Relaxed structures: Pnma La2TiO5(001) on P-3m1 CaCd2As2(0001)

2 cells of La2TiO5(001) on 5 of CaCd2As2(0001), with [010] along [1-100]; the film is strained by +0.0% and −2.8% in the plane and +1.9% along its normal. The learned potential PET-MAD placed the film on the substrate, for up to three pairs of terminations. DFT then relaxed up to 6 Å on each side of the interface, with the rest of the substrate held and the rest of the film rigid, and the same atoms of each slab alone.

The interface (40 As, 20 Ca, 40 Cd, 32 La, 80 O and 16 Ti atoms), relaxed in r2SCAN+rVV10:
228
Lattice="0 7.617 0 -10.9942 -3.8085 0 0 0 64" pbc="T T F"
Cd -8.797 -2.537 6.843
Cd -6.598 1.271 6.843
Cd -2.201 1.271 6.843
Cd -4.399 5.08 6.843
Cd -0.002 5.08 6.843
As -6.601 -1.268 7.413
As -8.8 2.54 7.413
As -4.402 2.54 7.413
As -0.004 2.54 7.413
As -2.203 6.349 7.413
Ca -10.992 -3.804 9.217
Ca -8.793 0.005 9.217
Ca -4.396 0.005 9.217
Ca -6.595 3.813 9.217
Ca -2.197 3.813 9.217
As -8.796 -2.539 10.898
As -6.597 1.27 10.898
As -2.2 1.27 10.898
As -4.398 5.078 10.898
As -0.001 5.078 10.898
Cd -6.596 -1.27 11.81
Cd -8.795 2.539 11.81
Cd -4.398 2.539 11.81
Cd 0 2.539 11.81
Cd -2.199 6.348 11.81
Cd -8.795 -2.539 13.716
Cd -6.596 1.27 13.716
Cd -2.199 1.27 13.716
Cd -4.398 5.078 13.716
Cd 0 5.078 13.716
As -6.596 -1.27 14.654
As -8.795 2.539 14.654
As -4.398 2.539 14.654
As 0 2.539 14.654
As -2.199 6.348 14.654
Ca -8.795 0 16.341
Ca -4.398 0 16.341
Ca 0 0 16.341
Ca -6.596 3.809 16.341
Ca -2.199 3.809 16.341
As -8.795 -2.539 18.027
As -6.596 1.27 18.027
As -2.199 1.27 18.027
As -4.398 5.078 18.027
As 0 5.078 18.027
Cd -6.596 -1.27 18.965
Cd -8.795 2.539 18.965
Cd -4.398 2.539 18.965
Cd 0 2.539 18.965
Cd -2.199 6.348 18.965
Cd -8.795 -2.539 20.871
Cd -6.596 1.27 20.871
Cd -2.199 1.27 20.871
Cd -4.398 5.078 20.871
Cd 0 5.078 20.871
As -6.596 -1.27 21.809
As -8.795 2.539 21.809
As -4.398 2.539 21.809
As 0 2.539 21.809
As -2.199 6.348 21.809
Ca -8.795 0 23.496
Ca -4.398 0 23.496
Ca 0 0 23.496
Ca -6.596 3.809 23.496
Ca -2.199 3.809 23.496
As -8.795 -2.539 25.182
As -6.596 1.27 25.182
As -2.199 1.27 25.182
As -4.398 5.078 25.182
As 0 5.078 25.182
Cd -6.596 -1.27 26.12
Cd -8.795 2.539 26.12
Cd -4.398 2.539 26.12
Cd 0 2.539 26.12
Cd -2.199 6.348 26.12
Cd -8.795 -2.539 28.026
Cd -6.596 1.27 28.026
Cd -2.199 1.27 28.026
Cd -4.398 5.078 28.026
Cd 0 5.078 28.026
As -6.586 -1.267 28.919
As -4.368 2.529 28.947
As -0.028 2.534 28.942
As -8.815 2.553 28.976
As -2.198 6.342 28.98
Ca -8.854 -0.08 30.551
Ca -6.473 3.854 30.564
Ca -4.362 0 30.666
Ca -0.143 0.105 30.688
Ca -2.177 3.775 30.764
As -6.645 1.23 32.066
As -8.836 -2.446 32.312
Cd -8.84 2.602 32.405
As -4.304 5.01 32.396
As -0.008 5.004 32.469
Cd -6.436 -1.255 32.938
As -2.292 1.399 32.956
Cd -2.159 6.391 33.145
Cd -4.847 2.61 33.443
Cd -10.911 -1.186 33.689
O -6.668 -1.026 35.124
O -6.482 2.866 35.058
La -8.044 0.91 35.2
La -8.115 4.676 35.376
O -2.087 6.582 35.467
O -9.593 -0.994 35.652
Ti -2.155 0.917 35.821
O -1.7 2.938 35.756
O -9.307 2.745 36.023
Ti -2.144 4.759 36.066
O -3.753 0.993 36.528
O -3.715 4.684 36.856
La -5.227 -0.974 36.997
La -5.318 2.818 37.087
O -6.712 0.901 37.206
O -1.098 0.794 37.327
O -6.629 4.751 37.271
O -1.098 4.902 37.53
La -10.796 -0.971 37.632
La -10.46 2.835 37.969
O -9.306 -2.726 38.433
O -9.355 0.774 38.578
O -6.959 -0.971 38.935
Ti -7.603 0.885 38.893
O -7.217 2.829 38.898
Ti -7.577 4.788 38.895
O -4.031 -0.949 39.149
O -4.077 2.804 39.196
La -2.637 0.925 39.584
La -2.663 4.744 39.577
O -1.099 2.831 39.881
O -1.067 6.652 39.917
O -7.179 0.931 40.709
O -7.179 4.74 40.709
La -5.626 -0.974 41.018
La -5.626 2.835 41.018
O -4.216 0.92 41.512
O -4.216 4.728 41.512
O -1.283 0.933 41.746
O -1.283 4.742 41.746
Ti -0.744 2.845 41.784
Ti -0.744 6.653 41.784
O -10.034 -1.023 42.266
O -10.034 2.785 42.266
La -8.557 -2.889 42.813
La -8.557 0.919 42.813
O -7.153 -0.97 42.958
O -7.153 2.838 42.958
O -1.656 2.837 43.465
O -1.656 6.645 43.465
La -3.059 0.918 43.608
La -3.059 4.727 43.608
O -4.535 -1.025 44.157
O -4.535 2.784 44.157
Ti -6.239 -0.962 44.639
Ti -6.239 2.846 44.639
O -6.777 0.934 44.679
O -6.777 4.742 44.679
O -9.708 -2.883 44.911
O -9.708 0.926 44.911
La -0.126 2.834 45.402
La -0.126 6.643 45.402
O -1.681 0.931 45.712
O -1.681 4.74 45.712
O -6.564 -0.967 46.504
O -6.564 2.841 46.504
La -8.117 0.937 46.81
La -8.117 4.746 46.81
O -9.527 -0.961 47.304
O -9.527 2.848 47.304
O -1.465 2.84 47.535
O -1.465 6.648 47.535
Ti -2.006 0.938 47.574
Ti -2.006 4.746 47.574
O -3.712 0.986 48.048
O -3.712 4.795 48.048
La -5.189 -0.955 48.608
La -5.189 2.853 48.608
O -6.594 0.937 48.752
O -6.594 4.745 48.752
O -1.099 0.936 49.26
O -1.099 4.744 49.26
La -10.687 -0.955 49.402
La -10.687 2.854 49.402
O -9.212 -2.819 49.961
O -9.212 0.989 49.961
Ti -7.505 0.934 50.434
Ti -7.505 4.742 50.434
O -6.966 -0.969 50.473
O -6.966 2.84 50.473
O -4.035 -0.967 50.709
O -4.035 2.842 50.709
La -2.621 0.938 51.2
La -2.621 4.746 51.2
O -1.069 2.841 51.509
O -1.069 6.649 51.509
O -7.132 0.936 52.291
O -7.132 4.745 52.291
La -5.581 -0.969 52.606
La -5.581 2.84 52.606
O -4.173 0.938 53.086
O -4.173 4.747 53.086
O -1.203 0.937 53.302
Ti -0.661 2.845 53.31
O -1.203 4.746 53.302
Ti -0.661 6.653 53.31
O -9.895 -0.963 53.543
O -9.895 2.846 53.543
La -8.661 -2.869 54.398
La -8.661 0.939 54.398
O -7.123 -0.967 54.675
O -7.123 2.841 54.675
O -1.526 2.843 55.028
O -1.526 6.652 55.028
La -2.936 0.939 55.251
La -2.936 4.747 55.251
O -4.534 -0.966 55.622
O -4.534 2.843 55.622
Ti -6.183 -0.965 56.194
Ti -6.183 2.844 56.194
O -9.836 -2.86 56.27
O -9.836 0.949 56.27
O -6.476 0.932 56.644
O -6.476 4.74 56.644
La -0.226 2.839 56.976
La -0.226 6.648 56.976
O -1.579 0.944 57.188
O -1.579 4.752 57.188

The strained slab of Pnma La2TiO5(001) alone (32 La, 80 O and 16 Ti atoms), relaxed in r2SCAN+rVV10:
128
Lattice="0 7.617 0 -10.9942 -3.8085 0 0 0 35.84" pbc="T T F"
O -6.663 -0.973 6.854
O -6.663 2.836 6.854
La -8.031 0.93 7.069
La -8.031 4.739 7.069
O -1.946 6.644 7.336
O -1.928 2.835 7.356
O -9.419 -0.974 7.729
O -9.417 2.834 7.74
Ti -2.148 0.927 7.822
Ti -2.148 4.742 7.822
O -3.749 0.933 8.523
O -3.749 4.737 8.522
La -5.329 -0.973 8.8
La -5.334 2.835 8.802
O -6.737 0.93 9.018
O -6.737 4.74 9.018
O -1.132 0.92 9.296
O -1.132 4.749 9.295
La -10.616 -0.974 9.618
La -10.593 2.834 9.645
O -9.378 -2.867 10.462
O -9.378 0.919 10.462
O -7.077 -0.973 10.723
Ti -7.613 0.927 10.723
O -7.096 2.835 10.72
Ti -7.613 4.742 10.723
O -4.096 -0.975 10.968
O -4.101 2.834 10.968
La -2.687 0.93 11.402
La -2.687 4.739 11.402
O -1.121 2.836 11.715
O -1.119 6.644 11.717
O -7.197 0.932 12.521
O -7.197 4.74 12.521
La -5.644 -0.973 12.83
La -5.644 2.835 12.83
O -4.234 0.92 13.324
O -4.234 4.729 13.324
O -1.301 0.934 13.558
Ti -0.762 2.845 13.596
O -1.301 4.742 13.558
Ti -0.762 6.654 13.596
O -10.052 -1.022 14.078
O -10.052 2.786 14.078
La -8.575 -2.889 14.625
La -8.575 0.92 14.625
O -7.171 -0.97 14.77
O -7.171 2.839 14.77
O -1.674 2.837 15.277
O -1.674 6.646 15.277
La -3.077 0.919 15.42
La -3.077 4.727 15.42
O -4.554 -1.024 15.97
O -4.554 2.785 15.97
Ti -6.257 -0.962 16.451
O -6.796 0.935 16.491
Ti -6.257 2.847 16.451
O -6.796 4.743 16.491
O -9.727 -2.882 16.723
O -9.727 0.926 16.723
La -0.145 2.835 17.214
La -0.145 6.644 17.214
O -1.699 0.932 17.524
O -1.699 4.741 17.524
O -6.583 -0.966 18.316
O -6.583 2.842 18.316
La -8.136 0.938 18.622
La -8.136 4.747 18.622
O -9.546 -0.96 19.116
O -9.546 2.848 19.116
O -1.483 2.84 19.347
O -1.483 6.649 19.347
Ti -2.025 0.939 19.386
Ti -2.025 4.747 19.386
O -3.731 0.987 19.86
O -3.731 4.796 19.86
La -5.207 -0.954 20.42
La -5.207 2.854 20.42
O -6.613 0.938 20.564
O -6.613 4.746 20.564
O -1.117 0.937 21.072
O -1.117 4.745 21.072
La -10.705 -0.954 21.214
La -10.705 2.855 21.214
O -9.23 -2.819 21.773
O -9.23 0.99 21.773
Ti -7.524 0.935 22.246
Ti -7.524 4.743 22.246
O -6.985 -0.968 22.285
O -6.985 2.84 22.285
O -4.053 -0.966 22.521
O -4.053 2.842 22.521
La -2.64 0.938 23.012
La -2.64 4.747 23.012
O -1.088 2.842 23.321
O -1.088 6.65 23.321
O -7.151 0.937 24.104
O -7.151 4.746 24.104
La -5.599 -0.968 24.418
La -5.599 2.84 24.418
O -4.191 0.939 24.898
O -4.191 4.747 24.898
O -1.222 0.938 25.114
Ti -0.679 2.845 25.122
O -1.222 4.746 25.114
Ti -0.679 6.654 25.122
O -9.913 -0.962 25.355
O -9.913 2.846 25.355
La -8.68 -2.869 26.21
La -8.68 0.94 26.21
O -7.141 -0.967 26.487
O -7.141 2.842 26.487
O -1.545 2.844 26.84
O -1.545 6.652 26.84
La -2.954 0.939 27.064
La -2.954 4.748 27.064
O -4.552 -0.965 27.434
O -4.552 2.843 27.434
Ti -6.201 -0.964 28.006
Ti -6.201 2.845 28.006
O -9.854 -2.859 28.082
O -9.854 0.95 28.082
O -6.494 0.933 28.456
O -6.494 4.741 28.456
La -0.245 2.84 28.788
La -0.245 6.649 28.788
O -1.597 0.944 29
O -1.597 4.753 29

The interface (40 As, 20 Ca, 40 Cd, 32 La, 80 O and 16 Ti atoms), relaxed in r2SCAN+rVV10:
228
Lattice="0 7.617 0 -10.9942 -3.8085 0 0 0 67.2" pbc="T T F"
Cd -8.797 -2.537 7.396
Cd -6.598 1.271 7.396
Cd -2.201 1.271 7.396
Cd -4.399 5.08 7.396
Cd -0.002 5.08 7.396
As -6.601 -1.268 7.966
As -8.8 2.54 7.966
As -4.402 2.54 7.966
As -0.004 2.54 7.966
As -2.203 6.349 7.966
Ca -10.992 -3.804 9.77
Ca -8.793 0.005 9.77
Ca -4.396 0.005 9.77
Ca -6.595 3.813 9.77
Ca -2.197 3.813 9.77
As -8.796 -2.539 11.451
As -6.597 1.27 11.451
As -2.2 1.27 11.451
As -4.398 5.078 11.451
As -0.001 5.078 11.451
Cd -6.596 -1.27 12.363
Cd -8.795 2.539 12.363
Cd -4.398 2.539 12.363
Cd 0 2.539 12.363
Cd -2.199 6.348 12.363
Cd -8.795 -2.539 14.269
Cd -6.596 1.27 14.269
Cd -2.199 1.27 14.269
Cd -4.398 5.078 14.269
Cd 0 5.078 14.269
As -6.596 -1.27 15.207
As -8.795 2.539 15.207
As -4.398 2.539 15.207
As 0 2.539 15.207
As -2.199 6.348 15.207
Ca -8.795 0 16.893
Ca -4.398 0 16.893
Ca 0 0 16.893
Ca -6.596 3.809 16.893
Ca -2.199 3.809 16.893
As -8.795 -2.539 18.58
As -6.596 1.27 18.58
As -2.199 1.27 18.58
As -4.398 5.078 18.58
As 0 5.078 18.58
Cd -6.596 -1.27 19.517
Cd -8.795 2.539 19.517
Cd -4.398 2.539 19.517
Cd 0 2.539 19.517
Cd -2.199 6.348 19.517
Cd -8.795 -2.539 21.424
Cd -6.596 1.27 21.424
Cd -2.199 1.27 21.424
Cd -4.398 5.078 21.424
Cd 0 5.078 21.424
As -6.596 -1.27 22.361
As -8.795 2.539 22.361
As -4.398 2.539 22.361
As 0 2.539 22.361
As -2.199 6.348 22.361
Ca -8.795 0 24.048
Ca -4.398 0 24.048
Ca 0 0 24.048
Ca -6.596 3.809 24.048
Ca -2.199 3.809 24.048
As -8.795 -2.539 25.735
As -6.596 1.27 25.735
As -2.199 1.27 25.735
As -4.398 5.078 25.735
As 0 5.078 25.735
Cd -6.596 -1.27 26.672
Cd -8.795 2.539 26.672
Cd -4.398 2.539 26.672
Cd 0 2.539 26.672
Cd -2.199 6.348 26.672
Cd -8.795 -2.539 28.579
Cd -6.596 1.27 28.579
Cd -2.199 1.27 28.579
Cd -4.398 5.078 28.579
Cd 0 5.078 28.579
As -10.992 -1.277 29.51
As -6.603 -1.271 29.481
As -8.808 2.534 29.473
As -4.385 2.549 29.543
As -2.192 6.342 29.513
Ca -4.414 -0.061 31.155
Ca -8.81 0.04 31.193
Ca -10.987 3.762 31.221
Ca -6.721 3.838 31.169
Ca -2.087 3.844 31.184
As -6.582 1.265 32.766
As -8.901 -2.647 32.857
As -4.466 5.182 33.023
As -2.175 1.236 33.121
Cd -4.361 2.586 33.117
As -10.816 1.343 33.197
Cd -10.967 -1.229 33.617
Cd -6.946 -1.199 33.642
Cd -2.132 6.268 33.636
Cd -8.509 2.624 34.138
O -6.943 -1.131 35.83
O -7.117 2.765 35.846
La -5.356 0.781 35.993
La -5.291 4.613 36.107
O -4.701 -1.08 37.282
O -4.798 2.637 37.258
Ti -7.412 -1.105 37.722
O -6.945 0.798 37.712
Ti -7.418 2.709 37.73
O -6.921 4.619 37.791
O -9.154 -1.101 38.087
O -9.155 2.712 38.138
La -10.662 -3 38.842
La -10.666 0.811 38.835
O -0.997 2.714 38.943
O -0.999 6.523 38.945
O -6.612 -1.074 39.469
La -5.121 0.814 39.55
O -6.593 2.695 39.481
La -5.146 4.626 39.643
O -3.755 -1.091 40.335
O -3.749 2.719 40.311
O -1.44 0.811 40.639
Ti -1.983 2.716 40.579
O -1.441 4.619 40.638
Ti -1.986 6.524 40.582
O -9.477 -2.994 40.831
O -9.483 0.809 40.828
La -8.046 -1.085 41.36
La -8.045 2.708 41.353
O -6.473 0.809 41.648
O -6.475 4.62 41.643
O -1.607 2.715 42.442
O -1.607 6.524 42.442
La -0.053 0.811 42.751
La -0.053 4.62 42.751
O -9.638 -1.082 43.245
O -9.638 2.727 43.245
O -6.705 -1.095 43.479
Ti -6.166 0.802 43.517
O -6.705 2.713 43.479
Ti -6.166 4.61 43.517
O -4.462 0.861 43.999
O -4.462 4.669 43.999
La -2.984 2.727 44.546
La -2.984 6.536 44.546
O -1.581 0.808 44.691
O -1.581 4.616 44.691
O -7.078 0.81 45.198
O -7.078 4.618 45.198
La -8.481 -1.081 45.341
La -8.481 2.728 45.341
O -9.957 -2.946 45.891
O -9.957 0.862 45.891
Ti -0.667 0.8 46.372
O -1.205 2.712 46.412
Ti -0.667 4.608 46.372
O -1.205 6.521 46.412
O -4.136 -1.088 46.644
O -4.136 2.72 46.644
La -5.548 0.812 47.135
La -5.548 4.62 47.135
O -7.103 -1.094 47.444
O -7.103 2.715 47.444
O -0.992 0.805 48.237
O -0.992 4.613 48.237
La -2.545 2.709 48.543
La -2.545 6.517 48.543
O -3.955 0.798 49.037
O -3.955 4.607 49.037
Ti -7.428 -1.1 49.307
O -6.887 0.807 49.268
Ti -7.428 2.708 49.307
O -6.887 4.615 49.268
O -9.134 -1.149 49.781
O -9.134 2.66 49.781
La -10.611 -3.016 50.341
La -10.611 0.793 50.341
O -1.022 2.709 50.485
O -1.022 6.518 50.485
O -6.521 -1.098 50.993
O -6.521 2.71 50.993
La -5.114 0.792 51.135
La -5.114 4.601 51.135
O -3.639 -1.151 51.694
O -3.639 2.657 51.694
O -1.394 0.807 52.206
Ti -1.933 2.712 52.167
O -1.394 4.615 52.206
Ti -1.933 6.521 52.167
O -9.457 -3.004 52.442
O -9.457 0.804 52.442
La -8.043 -1.1 52.933
La -8.043 2.708 52.933
O -6.492 0.805 53.242
O -6.492 4.614 53.242
O -1.559 2.71 54.016
O -1.559 6.518 54.016
La -0.053 0.806 54.332
La -0.053 4.615 54.332
O -9.585 -1.1 54.886
O -9.585 2.708 54.886
O -6.63 -1.1 55.026
O -6.63 2.709 55.026
Ti -6.093 0.802 55.083
Ti -6.093 4.611 55.083
O -4.324 0.803 55.292
O -4.324 4.611 55.292
La -3.064 2.709 56.122
La -3.064 6.517 56.122
O -1.517 0.802 56.312
O -1.517 4.61 56.312
O -7.073 0.803 56.699
O -7.073 4.612 56.699
La -8.347 -1.099 56.865
La -8.347 2.709 56.865
O -9.875 -3.008 57.587
O -9.875 0.801 57.587
Ti -0.606 0.798 57.94
Ti -0.606 4.606 57.94
O -1.031 2.704 58.029
O -1.031 6.513 58.029
O -3.92 -1.057 58.241
O -3.92 2.752 58.241
O -1.387 0.801 59.769
La -2.604 2.708 59.823
O -1.387 4.609 59.769
La -2.604 6.516 59.823

The strained slab of Pnma La2TiO5(001) alone (32 La, 80 O and 16 Ti atoms), relaxed in r2SCAN+rVV10:
128
Lattice="0 7.617 0 -10.9942 -3.8085 0 0 0 38.4" pbc="T T F"
O -7.113 -1.09 7.192
O -7.113 2.718 7.193
La -5.563 0.814 7.314
La -5.563 4.623 7.314
O -4.778 -1.089 8.447
O -4.778 2.719 8.447
Ti -7.474 -1.09 9.04
Ti -7.474 2.718 9.04
O -6.968 0.814 9.093
O -6.968 4.622 9.093
O -9.207 -1.09 9.47
O -9.207 2.718 9.471
La -10.686 -2.995 10.195
La -10.686 0.814 10.195
O -1.028 2.718 10.279
O -1.027 6.526 10.28
O -6.602 -1.09 10.787
O -6.602 2.718 10.787
La -5.147 0.814 10.904
La -5.147 4.623 10.904
O -3.768 -1.09 11.632
O -3.768 2.719 11.632
Ti -2.003 2.718 11.913
Ti -2.003 6.526 11.913
O -1.456 0.814 11.973
O -1.456 4.622 11.973
O -9.484 -2.994 12.172
O -9.484 0.815 12.172
La -8.042 -1.091 12.68
La -8.042 2.718 12.68
O -6.471 0.813 12.97
O -6.471 4.621 12.97
O -1.609 2.717 13.774
O -1.609 6.526 13.774
La -0.056 0.814 14.083
La -0.056 4.622 14.083
O -9.64 -1.08 14.576
O -9.64 2.729 14.576
O -6.707 -1.093 14.811
Ti -6.168 0.804 14.848
O -6.707 2.715 14.811
Ti -6.168 4.612 14.848
O -4.464 0.863 15.331
O -4.464 4.672 15.331
La -2.987 2.729 15.878
La -2.987 6.538 15.878
O -1.583 0.81 16.023
O -1.583 4.619 16.023
O -7.08 0.812 16.53
O -7.08 4.62 16.53
La -8.483 -1.078 16.673
La -8.483 2.73 16.673
O -9.96 -2.944 17.222
O -9.96 0.865 17.222
Ti -0.669 0.802 17.704
O -1.208 2.715 17.744
Ti -0.669 4.611 17.704
O -1.208 6.523 17.744
O -4.139 -1.086 17.976
O -4.139 2.723 17.976
La -5.551 0.814 18.467
La -5.551 4.622 18.467
O -7.105 -1.092 18.776
O -7.105 2.717 18.776
O -0.995 0.807 19.569
O -0.995 4.615 19.569
La -2.548 2.711 19.875
La -2.548 6.52 19.875
O -3.958 0.801 20.369
O -3.958 4.609 20.369
Ti -7.431 -1.098 20.639
O -6.889 0.809 20.6
Ti -7.431 2.711 20.639
O -6.889 4.617 20.6
O -9.137 -1.146 21.113
O -9.137 2.662 21.113
La -10.613 -3.014 21.673
La -10.613 0.795 21.673
O -1.025 2.712 21.817
O -1.025 6.52 21.817
O -6.523 -1.096 22.324
O -6.523 2.713 22.324
La -5.117 0.794 22.466
La -5.117 4.603 22.466
O -3.642 -1.149 23.026
O -3.642 2.659 23.026
O -1.397 0.809 23.538
Ti -1.936 2.714 23.499
O -1.397 4.617 23.538
Ti -1.936 6.523 23.499
O -9.459 -3.002 23.774
O -9.459 0.807 23.774
La -8.046 -1.098 24.265
La -8.046 2.711 24.265
O -6.494 0.807 24.574
O -6.494 4.616 24.574
O -1.562 2.712 25.348
O -1.562 6.521 25.348
La -0.056 0.809 25.664
La -0.056 4.617 25.664
O -9.587 -1.098 26.218
O -9.587 2.711 26.218
O -6.633 -1.098 26.358
Ti -6.095 0.804 26.415
O -6.633 2.711 26.358
Ti -6.095 4.613 26.415
O -4.326 0.805 26.624
O -4.326 4.614 26.624
La -3.066 2.711 27.454
La -3.066 6.52 27.454
O -1.52 0.804 27.644
O -1.52 4.613 27.644
O -7.076 0.806 28.031
O -7.076 4.614 28.031
La -8.349 -1.097 28.197
La -8.349 2.712 28.197
O -9.877 -3.005 28.919
O -9.877 0.803 28.919
Ti -0.609 0.8 29.271
Ti -0.609 4.609 29.271
O -1.034 2.707 29.361
O -1.034 6.515 29.361
O -3.923 -1.055 29.573
O -3.923 2.754 29.573
O -1.389 0.803 31.101
O -1.389 4.612 31.101
La -2.607 2.71 31.155
La -2.607 6.519 31.155

The interface (40 As, 20 Ca, 40 Cd, 32 La, 80 O and 16 Ti atoms), relaxed in r2SCAN+rVV10:
228
Lattice="0 7.617 0 -10.9942 -3.8085 0 0 0 67.2" pbc="T T F"
Cd -8.797 -2.537 7.168
Cd -6.598 1.271 7.168
Cd -2.201 1.271 7.168
Cd -4.399 5.08 7.168
Cd -0.002 5.08 7.168
As -6.601 -1.268 7.738
As -8.8 2.54 7.738
As -4.402 2.54 7.738
As -0.004 2.54 7.738
As -2.203 6.349 7.738
Ca -10.992 -3.804 9.542
Ca -8.793 0.005 9.542
Ca -4.396 0.005 9.542
Ca -6.595 3.813 9.542
Ca -2.197 3.813 9.542
As -8.796 -2.539 11.223
As -6.597 1.27 11.223
As -2.2 1.27 11.223
As -4.398 5.078 11.223
As -0.001 5.078 11.223
Cd -6.596 -1.27 12.135
Cd -8.795 2.539 12.135
Cd -4.398 2.539 12.135
Cd 0 2.539 12.135
Cd -2.199 6.348 12.135
Cd -8.795 -2.539 14.041
Cd -6.596 1.27 14.041
Cd -2.199 1.27 14.041
Cd -4.398 5.078 14.041
Cd 0 5.078 14.041
As -6.596 -1.27 14.979
As -8.795 2.539 14.979
As -4.398 2.539 14.979
As 0 2.539 14.979
As -2.199 6.348 14.979
Ca -8.795 0 16.666
Ca -4.398 0 16.666
Ca 0 0 16.666
Ca -6.596 3.809 16.666
Ca -2.199 3.809 16.666
As -8.795 -2.539 18.352
As -6.596 1.27 18.352
As -2.199 1.27 18.352
As -4.398 5.078 18.352
As 0 5.078 18.352
Cd -6.596 -1.27 19.29
Cd -8.795 2.539 19.29
Cd -4.398 2.539 19.29
Cd 0 2.539 19.29
Cd -2.199 6.348 19.29
Cd -8.795 -2.539 21.196
Cd -6.596 1.27 21.196
Cd -2.199 1.27 21.196
Cd -4.398 5.078 21.196
Cd 0 5.078 21.196
As -6.596 -1.27 22.134
As -8.795 2.539 22.134
As -4.398 2.539 22.134
As 0 2.539 22.134
As -2.199 6.348 22.134
Ca -8.795 0 23.82
Ca -4.398 0 23.82
Ca 0 0 23.82
Ca -6.596 3.809 23.82
Ca -2.199 3.809 23.82
As -8.795 -2.539 25.507
As -6.596 1.27 25.507
As -2.199 1.27 25.507
As -4.398 5.078 25.507
As 0 5.078 25.507
Cd -6.596 -1.27 26.445
Cd -8.795 2.539 26.445
Cd -4.398 2.539 26.445
Cd 0 2.539 26.445
Cd -2.199 6.348 26.445
Cd -8.795 -2.539 28.351
Cd -6.596 1.27 28.351
Cd -2.199 1.27 28.351
Cd -4.398 5.078 28.351
Cd 0 5.078 28.351
As -2.204 6.346 29.241
As -10.988 -1.268 29.311
As -6.588 -1.282 29.294
As -8.777 2.543 29.264
As -4.408 2.531 29.282
Ca -10.99 3.707 30.911
Ca -2.295 3.885 30.922
Ca -4.37 -0.042 30.987
Ca -8.687 0.082 30.981
Ca -6.601 3.781 31.037
As -2.19 1.084 32.644
As -10.919 1.323 32.601
Cd -0.097 2.569 32.755
As -8.806 -2.551 32.851
As -6.505 1.273 32.856
As -4.386 5.042 32.852
Cd -6.587 -1.276 33.436
Cd -4.223 2.493 33.464
Cd -2.189 6.206 33.706
Cd -8.594 2.541 33.775
La -10.79 -3.15 35.563
La -10.602 0.562 35.713
O -1.352 2.652 35.688
O -1.29 6.294 35.745
O -9.453 2.56 35.814
O -10.084 -1.459 37.054
O -1.139 0.605 37.546
Ti -1.536 2.561 37.519
O -0.949 4.491 37.63
Ti -1.635 6.345 37.608
O -3.276 2.587 38.028
O -3.338 6.335 38.082
La -4.818 0.669 38.665
La -4.832 4.453 38.675
O -6.153 -1.237 38.771
O -6.153 2.555 38.769
La -10.29 -3.058 39.34
O -0.747 2.556 39.343
O -0.669 6.398 39.263
La -10.306 0.624 39.522
O -8.886 2.584 39.998
O -8.898 -1.242 40.148
Ti -7.127 -1.239 40.402
Ti -7.141 2.571 40.384
O -6.603 0.664 40.462
O -6.59 4.468 40.459
O -3.653 0.652 40.665
O -3.643 4.478 40.675
La -2.23 2.558 41.166
La -2.211 6.387 41.164
O -0.645 0.66 41.471
O -0.649 4.48 41.468
O -6.772 -1.242 42.266
O -6.772 2.567 42.266
La -5.219 0.662 42.576
La -5.219 4.471 42.576
O -3.809 -1.253 43.069
O -3.809 2.555 43.069
Ti -0.337 0.672 43.341
O -0.876 2.569 43.303
Ti -0.337 4.48 43.341
O -0.876 6.377 43.303
O -9.627 -3.196 43.824
O -9.627 0.613 43.824
La -8.15 -1.254 44.37
La -8.15 2.555 44.37
O -6.746 0.666 44.516
O -6.746 4.474 44.516
O -1.249 0.664 45.023
O -1.249 4.472 45.023
La -2.652 2.554 45.166
La -2.652 6.362 45.166
O -4.128 0.611 45.715
O -4.128 4.42 45.715
O -6.37 -1.239 46.237
Ti -5.832 0.673 46.197
O -6.37 2.57 46.237
Ti -5.832 4.482 46.197
O -9.302 -1.247 46.469
O -9.302 2.562 46.469
La -10.714 -3.147 46.959
La -10.714 0.662 46.959
O -1.274 2.567 47.269
O -1.274 6.376 47.269
O -6.158 0.669 48.062
O -6.158 4.477 48.062
La -7.71 -1.235 48.367
La -7.71 2.573 48.367
O -9.121 -3.134 48.861
O -9.121 0.675 48.861
O -1.058 0.667 49.093
Ti -1.599 2.574 49.132
O -1.058 4.475 49.093
Ti -1.599 6.382 49.132
O -3.305 2.622 49.605
O -3.305 6.431 49.605
La -4.782 0.681 50.165
La -4.782 4.489 50.165
O -6.187 -1.236 50.309
O -6.187 2.573 50.309
O -0.692 2.572 50.817
O -0.692 6.38 50.817
La -10.28 -3.127 50.959
La -10.28 0.681 50.959
O -8.805 -1.184 51.519
O -8.805 2.625 51.519
Ti -7.098 -1.239 51.991
O -6.56 0.667 52.03
Ti -7.098 2.57 51.991
O -6.56 4.475 52.03
O -3.628 0.669 52.266
O -3.628 4.478 52.266
La -2.214 2.573 52.758
La -2.214 6.382 52.758
O -0.663 0.668 53.066
O -0.663 4.477 53.066
O -6.789 -1.237 53.864
O -6.789 2.572 53.864
La -5.2 0.668 54.212
La -5.2 4.476 54.212
O -3.772 -1.235 54.633
O -3.772 2.574 54.633
Ti -0.333 0.671 54.939
O -0.884 2.573 54.866
Ti -0.333 4.479 54.939
O -0.884 6.381 54.866
O -9.583 -3.139 55.24
O -9.583 0.67 55.24
La -8.146 -1.236 55.845
La -8.146 2.572 55.845
O -6.838 0.67 56.002
O -6.838 4.479 56.002
O -1.305 0.669 56.56
O -1.305 4.478 56.56
La -2.631 2.572 56.652
La -2.631 6.38 56.652
O -4.209 0.67 56.934
O -4.209 4.479 56.934
Ti -5.815 0.67 57.73
Ti -5.815 4.478 57.73
O -6.525 -1.236 57.773
O -6.525 2.572 57.773
O -5.602 0.668 59.498
O -5.602 4.477 59.498
O -8.374 0.673 59.7
O -8.374 4.481 59.7
La -7.28 -1.235 60.036
La -7.28 2.574 60.036
